Relaxed structures: Pm-3m YZn(110) on Fd-3m C(110)

1 cell of YZn(110) on 2 of C(110), with [001] along [001]; the film is strained by +0.2% and +0.2% in the plane and −0.1% along its normal. The learned potential PET-MAD placed the film on the substrate, for up to three pairs of terminations. DFT then relaxed up to 6 Å on each side of the interface, with the rest of the substrate held and the rest of the film rigid, and the same atoms of each slab alone.

The interface (44 C, 4 H, 5 Y and 5 Zn atoms), relaxed in r2SCAN+rVV10:
58
Lattice="0 3.5588 0 -5.0329 0 0 0 0 40.32" pbc="T T F"
H -2.518 1.197 7.454
H -0.001 1.197 7.454
H -3.775 3.25 7.455
H -1.259 3.25 7.455
C -2.517 1.797 8.366
C 0 1.797 8.366
C -3.775 2.65 8.366
C -1.258 2.65 8.366
C -3.775 0.003 9.594
C -1.259 0.003 9.594
C -2.517 0.886 9.595
C 0 0.886 9.595
C -2.516 1.778 10.85
C 0 1.778 10.85
C -3.775 2.669 10.85
C -1.259 2.669 10.85
C -3.775 0 12.105
C -1.258 0 12.105
C -2.517 0.89 12.105
C 0 0.89 12.105
C -2.517 1.779 13.363
C 0 1.779 13.363
C -3.775 2.669 13.363
C -1.258 2.669 13.363
C -3.775 0 14.621
C -1.258 0 14.621
C -2.517 0.89 14.621
C 0 0.89 14.621
C -2.517 1.779 15.879
C 0 1.779 15.879
C -3.775 2.669 15.879
C -1.258 2.669 15.879
C -3.775 0 17.138
C -1.258 0 17.138
C -2.517 0.89 17.138
C 0 0.89 17.138
C -2.514 1.781 18.394
C -0.002 1.781 18.394
C -3.775 2.663 18.394
C -1.258 2.669 18.401
C -3.775 0.016 19.645
C -1.258 0.011 19.675
C -2.517 0.88 19.664
C 0 0.88 19.664
C -5.016 1.82 20.874
C -2.533 1.82 20.874
C -3.775 2.629 20.864
C -1.258 2.652 20.909
Zn -3.776 0.411 22.405
Y -1.259 1.623 22.953
Y -3.777 2.046 25.302
Zn -1.26 0.098 25.507
Zn -3.779 0.098 27.885
Y -1.263 1.877 27.885
Zn -1.259 0.099 30.423
Y -3.779 1.879 30.373
Zn -3.781 0.096 32.81
Y -1.261 1.873 32.867

The strained slab of Pm-3m YZn(110) alone (5 Y and 5 Zn atoms), relaxed in r2SCAN+rVV10:
10
Lattice="0 3.5588 0 -5.0329 0 0 0 0 23.04" pbc="T T F"
Y -1.261 1.777 6.529
Zn -3.779 0 6.605
Zn -1.258 0 8.975
Y -3.776 1.778 9.046
Y -1.262 1.777 11.528
Zn -3.779 3.556 11.528
Y -3.779 1.778 14.016
Zn -1.258 3.557 14.066
Y -1.26 1.773 16.511
Zn -3.78 3.554 16.453
